Relaxed crystal structures

LiCu2VO4 (I-42m), relaxed in r2SCAN+U:
{"group": "I-42m", "cell": {"a": 4.451, "c": 9.119}, "sites": [["V", "2a", 0, 0, 0], ["Li", "2b", 0, 0, 0.5], ["Cu", "4d", 0, 0.5, 0.25], ["O", "8i", 0.2271, 0.2271, 0.1078]]}

Cu2GeO3 (Cmc21), relaxed in r2SCAN+U:
{"group": "Cmc2_1", "cell": {"a": 11.097, "b": 5.686, "c": 5.184}, "sites": [["Ge", "4a", 0, 0.1629, 0.333], ["O", "4a", 0, 0.109, -0.003], ["O", "8b", 0.1326, 0.3164, 0.4004], ["Cu", "8b", 0.2556, 0.2571, 0.1581]]}

NaCu2VO4 (I-42m), relaxed in r2SCAN+U:
{"group": "I-42m", "cell": {"a": 4.933, "c": 8.105}, "sites": [["V", "2a", 0, 0, 0], ["Na", "2b", 0, 0, 0.5], ["Cu", "4d", 0, 0.5, 0.25], ["O", "8i", 0.2033, 0.2033, 0.1232]]}

NaCu2VO4 (Pmn21), relaxed in r2SCAN+U:
{"group": "Pmn2_1", "cell": {"a": 6.962, "b": 5.397, "c": 5.309}, "sites": [["V", "2a", 0, 0.8102, 0], ["Na", "2a", 0.5, 0.802, 0.9863], ["Cu", "4b", 0.2464, 0.3108, 0.996], ["O", "4b", 0.202, 0.6708, 0.8743], ["O", "2a", 0, 0.1228, 0.9187], ["O", "2a", 0.5, 0.2124, 0.8265]]}

CuTcO4 (Cmcm), relaxed in r2SCAN+U:
{"group": "Cmcm", "cell": {"a": 5.848, "b": 8.404, "c": 6.546}, "sites": [["Cu", "4a", 0, 0, 0], ["Tc", "4c", 0, 0.3546, 0.25], ["O", "8f", 0, 0.2348, 0.0358], ["O", "8g", 0.2445, 0.4723, 0.25]]}
